Relaxed structures from a DFT study of these cases:
- Ge in place of one Si atom in the top plane of the Si-terminated IrSi(011) surface; axes b < a < c
- Ge in place of one Si atom 1.5 Å below the Si-terminated IrSi(011) surface; axes b < a < c
- Ge in place of one Si atom 2.7 Å below the Si-terminated IrSi(011) surface; axes b < a < c
- Ge in place of one Si atom 4.5 Å below the Si-terminated IrSi(011) surface; axes b < a < c

They can include metastable forms, forms that only their symmetry keeps from distorting, and reference structures, such as a clean host or a free molecule. Many lattices were held, and may come from another functional. Learned potentials proposed many of the starting structures, and made any amorphous part.

A slab (1 Ge, 32 Ir and 31 Si atoms), relaxed in rev-vdW-DF2 with the first 20 atoms held:
64
Lattice="9.0045 0 0 -2.1388 8.7468 0 0 0 24.1" pbc="T T F"
Si 1.628 0.965 5.5
Si 7.384 2.563 5.5
Si 5.061 5.339 5.5
Si 1.812 6.936 5.5
Ir 3.87 0.513 6.288
Ir 8.356 0.492 6.288
Ir 2.784 4.865 6.288
Ir 7.303 4.887 6.288
Ir 0.675 2.987 6.55
Ir 5.194 3.008 6.55
Ir -0.377 7.381 6.55
Ir 4.108 7.36 6.55
Si 6.166 0.937 7.338
Si 2.918 2.535 7.338
Si 0.594 5.311 7.338
Si 6.351 6.908 7.338
Si 2.835 0.018 8.418
Si 8.591 1.615 8.418
Si 6.268 4.391 8.418
Si 3.02 5.989 8.418
Ir -0.48 3.933 9.234
Ir 4.001 3.909 9.243
Ir -1.571 8.283 9.243
Ir 2.955 8.304 9.239
Ir 6.413 2.066 9.447
Ir 1.883 2.028 9.467
Ir 0.843 6.436 9.46
Ir 5.318 6.404 9.466
Si 4.147 1.59 10.226
Si 1.798 4.348 10.244
Si -1.426 5.963 10.231
Si 5.232 8.73 10.244
Si 0.748 0.705 11.344
Si 7.446 3.47 11.34
Si 4.185 5.088 11.341
Si 1.866 7.849 11.341
Ir 5.156 3.014 12.101
Ir -0.413 7.384 12.12
Ir 4.098 7.401 12.145
Ir 0.671 3.019 12.157
Ir 3.044 1.137 12.293
Ir 7.556 1.149 12.328
Ir 1.985 5.521 12.325
Ir 6.489 5.504 12.304
Si 2.963 3.449 13.141
Si 6.398 7.827 13.142
Si 5.273 0.694 13.169
Si -0.285 5.051 13.172
Si -0.335 2.461 14.32
Si 5.483 4.108 14.27
Si 3.086 6.814 14.3
Si -0.071 8.486 14.282
Ir 1.995 2.044 14.94
Ir 5.413 6.447 14.946
Ir 6.401 1.95 15.004
Ir 0.814 6.339 14.975
Ir 8.85 0.183 15.213
Ir 7.672 4.496 15.224
Ir 3.288 4.55 15.196
Ir 4.29 0.109 15.259
Si 4.223 2.469 15.824
Si -1.351 6.845 15.825
Si 4.416 8.424 15.82
Ge 0.962 4.042 16.068

A slab (1 Ge, 32 Ir and 31 Si atoms), relaxed in rev-vdW-DF2 with the first 20 atoms held:
64
Lattice="9.0045 0 0 -2.1388 8.7468 0 0 0 24.1" pbc="T T F"
Si 1.628 0.965 5.5
Si 7.384 2.563 5.5
Si 5.061 5.339 5.5
Si 1.812 6.936 5.5
Ir 3.87 0.513 6.288
Ir 8.356 0.492 6.288
Ir 2.784 4.865 6.288
Ir 7.303 4.887 6.288
Ir 0.675 2.987 6.55
Ir 5.194 3.008 6.55
Ir -0.377 7.381 6.55
Ir 4.108 7.36 6.55
Si 6.166 0.937 7.338
Si 2.918 2.535 7.338
Si 0.594 5.311 7.338
Si 6.351 6.908 7.338
Si 2.835 0.018 8.418
Si 8.591 1.615 8.418
Si 6.268 4.391 8.418
Si 3.02 5.989 8.418
Ir -0.479 3.932 9.237
Ir 4.001 3.914 9.245
Ir -1.57 8.281 9.245
Ir 2.957 8.307 9.231
Ir 0.842 6.436 9.434
Ir 1.883 2.038 9.461
Ir 6.419 2.062 9.459
Ir 5.318 6.402 9.465
Si 4.151 1.592 10.219
Si -1.432 5.946 10.227
Si 1.8 4.363 10.255
Si 5.23 8.719 10.253
Si 0.755 0.72 11.339
Si 1.886 7.826 11.336
Si 7.455 3.462 11.354
Si 4.199 5.064 11.356
Ir -0.419 7.37 12.011
Ir 0.677 3.016 12.149
Ir 5.173 3 12.125
Ir 4.103 7.374 12.162
Ir 3.065 1.132 12.273
Ir 7.571 1.125 12.34
Ir 6.501 5.49 12.32
Ir 1.997 5.502 12.36
Si 5.285 0.666 13.199
Si 2.98 3.423 13.191
Si -0.263 5.07 13.213
Si 6.411 7.797 13.162
Si -0.245 2.375 14.316
Si 5.579 4.039 14.304
Si 3.174 6.733 14.339
Ge 0.037 8.393 14.268
Ir 6.496 1.889 15.038
Ir 2.068 2.005 15.046
Ir 5.506 6.356 15.001
Ir 0.943 6.22 15.138
Ir 4.413 0.034 15.328
Ir 8.899 0.112 15.26
Ir 7.799 4.41 15.292
Ir 3.369 4.477 15.274
Si 4.322 2.397 15.854
Si 1.056 3.959 15.879
Si -1.272 6.765 15.864
Si 4.511 8.344 15.861

A slab (1 Ge, 32 Ir and 31 Si atoms), relaxed in rev-vdW-DF2 with the first 20 atoms held:
64
Lattice="9.0045 0 0 -2.1388 8.7468 0 0 0 24.1" pbc="T T F"
Si 1.628 0.965 5.5
Si 7.384 2.563 5.5
Si 5.061 5.339 5.5
Si 1.812 6.936 5.5
Ir 3.87 0.513 6.288
Ir 8.356 0.492 6.288
Ir 2.784 4.865 6.288
Ir 7.303 4.887 6.288
Ir 0.675 2.987 6.55
Ir 5.194 3.008 6.55
Ir -0.377 7.381 6.55
Ir 4.108 7.36 6.55
Si 6.166 0.937 7.338
Si 2.918 2.535 7.338
Si 0.594 5.311 7.338
Si 6.351 6.908 7.338
Si 2.835 0.018 8.418
Si 8.591 1.615 8.418
Si 6.268 4.391 8.418
Si 3.02 5.989 8.418
Ir -0.483 3.932 9.239
Ir 4.004 3.904 9.244
Ir -1.571 8.276 9.235
Ir 2.949 8.307 9.24
Ir 1.889 2.02 9.451
Ir 6.406 2.061 9.458
Ir 0.84 6.433 9.466
Ir 5.316 6.401 9.453
Si 1.808 4.337 10.218
Si 5.238 8.719 10.238
Si 4.135 1.589 10.256
Si -1.438 5.966 10.254
Si 0.776 0.677 11.347
Si 7.412 3.465 11.334
Si 4.208 5.063 11.347
Si 1.875 7.841 11.346
Ir 0.634 3.021 12.046
Ir 5.189 2.99 12.145
Ir 4.114 7.376 12.125
Ir -0.404 7.372 12.161
Ir 3.073 1.09 12.348
Ir 7.583 1.114 12.319
Ir 1.966 5.547 12.266
Ir 6.494 5.492 12.347
Si 5.323 0.654 13.173
Ge 2.918 3.438 13.227
Si -0.26 5.03 13.159
Si 6.405 7.808 13.199
Si -0.189 2.375 14.281
Si 5.564 4.059 14.335
Si 3.195 6.719 14.306
Si 0.006 8.437 14.338
Ir 6.512 1.896 14.988
Ir 0.93 6.257 14.995
Ir 5.508 6.365 15.062
Ir 2.072 1.969 15.181
Ir 7.819 4.419 15.24
Ir 4.389 0.052 15.253
Ir 8.934 0.123 15.289
Ir 3.371 4.5 15.391
Si -1.247 6.768 15.841
Si 4.493 8.364 15.837
Si 4.35 2.392 15.878
Si 1.053 3.991 15.879

A slab (1 Ge, 32 Ir and 31 Si atoms), relaxed in rev-vdW-DF2 with the first 20 atoms held:
64
Lattice="9.0045 0 0 -2.1388 8.7468 0 0 0 24.1" pbc="T T F"
Si 1.628 0.965 5.5
Si 7.384 2.563 5.5
Si 5.061 5.339 5.5
Si 1.812 6.936 5.5
Ir 3.87 0.513 6.288
Ir 8.356 0.492 6.288
Ir 2.784 4.865 6.288
Ir 7.303 4.887 6.288
Ir 0.675 2.987 6.55
Ir 5.194 3.008 6.55
Ir -0.377 7.381 6.55
Ir 4.108 7.36 6.55
Si 6.166 0.937 7.338
Si 2.918 2.535 7.338
Si 0.594 5.311 7.338
Si 6.351 6.908 7.338
Si 2.835 0.018 8.418
Si 8.591 1.615 8.418
Si 6.268 4.391 8.418
Si 3.02 5.989 8.418
Ir -1.592 8.28 9.137
Ir -0.494 3.929 9.231
Ir 3.998 3.916 9.225
Ir 2.927 8.301 9.231
Ir 1.881 2.045 9.409
Ir 6.403 2.047 9.458
Ir 0.826 6.434 9.458
Ir 5.316 6.401 9.459
Si 4.116 1.572 10.308
Si 1.812 4.349 10.29
Si -1.426 5.963 10.3
Si 5.238 8.714 10.287
Ge 0.942 0.549 11.359
Si 7.575 3.355 11.366
Si 4.335 4.954 11.368
Si 2.023 7.721 11.381
Ir 0.796 2.912 12.224
Ir 5.31 2.902 12.206
Ir 4.251 7.262 12.219
Ir -0.201 7.208 12.295
Ir 7.691 1.006 12.425
Ir 2.161 5.362 12.416
Ir 6.65 5.38 12.414
Ir 3.269 0.989 12.472
Si 3.116 3.32 13.249
Si -0.134 4.909 13.247
Si 5.47 0.554 13.27
Si 6.541 7.686 13.258
Si -0.146 2.284 14.387
Si 5.671 3.954 14.382
Si 3.293 6.663 14.384
Si 0.104 8.353 14.421
Ir 6.603 1.804 15.122
Ir 2.17 1.917 15.099
Ir 1.018 6.182 15.066
Ir 5.606 6.273 15.099
Ir 0.02 0.031 15.336
Ir 7.9 4.338 15.334
Ir 3.452 4.408 15.337
Ir 2.341 8.715 15.346
Si 4.419 2.323 15.919
Si 1.153 3.911 15.913
Si -1.154 6.688 15.917
Si 4.59 8.263 15.93
